Relaxed crystal structures

Fe(OH)Br (C2/m), relaxed in r2SCAN+rVV10:
{"group": "C2/m", "cell": {"a": 11.735, "b": 3.522, "c": 5.924, "beta": 109.47}, "sites": [["Fe", "4i", 0.2381, 0, 0.2729], ["O", "4i", 0.3321, 0, 0.6501], ["H", "4i", 0.4198, 0, 0.7022], ["Br", "4i", 0.1073, 0, 0.8199]]}

Fe(OH)3 (Cc), relaxed in r2SCAN+rVV10:
{"group": "Cc", "cell": {"a": 8.509, "b": 5.245, "c": 5.242, "beta": 118.31}, "sites": [["Fe", "4a", 0, 0.2443, 0], ["O", "4a", 0.0631, 0.0891, 0.7103], ["O", "4a", 0.2456, 0.3791, 0.244], ["O", "4a", 0.4278, 0.0859, 0.7727], ["H", "4a", 0.0163, 0.2168, 0.5502], ["H", "4a", 0.2591, 0.475, 0.0956], ["H", "4a", 0.3025, 0.1001, 0.7263]]}

Fe(OH)3 (Cc), relaxed in r2SCAN:
{"group": "Cc", "cell": {"a": 8.642, "b": 5.277, "c": 5.283, "beta": 118.87}, "sites": [["Fe", "4a", 0, 0.2437, 0], ["O", "4a", 0.0585, 0.0871, 0.7096], ["O", "4a", 0.2451, 0.3743, 0.2419], ["O", "4a", 0.4308, 0.0842, 0.7715], ["H", "4a", 0.0152, 0.2149, 0.5521], ["H", "4a", 0.2581, 0.4705, 0.0955], ["H", "4a", 0.3064, 0.0971, 0.7177]]}

Fe(OH)2 (Cc), relaxed in r2SCAN+rVV10:
{"group": "Cc", "cell": {"a": 3.193, "b": 10.767, "c": 4.548, "beta": 93.08}, "sites": [["Fe", "4a", 0, 0.1878, 0], ["O", "4a", 0.0173, 0.4323, 0.4882], ["O", "4a", 0.4657, 0.318, 0.9859], ["H", "4a", 0.4304, 0.4073, 0.9995], ["H", "4a", 0.4963, 0.0215, 0.8003]]}

Mg(OH)2 (Cmc21), relaxed in r2SCAN+rVV10:
{"group": "Cmc2_1", "cell": {"a": 3.111, "b": 11.151, "c": 4.407}, "sites": [["Mg", "4a", 0, 0.1833, 0], ["O", "4a", 0, 0.8082, 1.0075], ["O", "4a", 0, 0.5696, 0.0047], ["H", "4a", 0, 0.895, 1.0007], ["H", "4a", 0, 0.5175, 0.186]]}
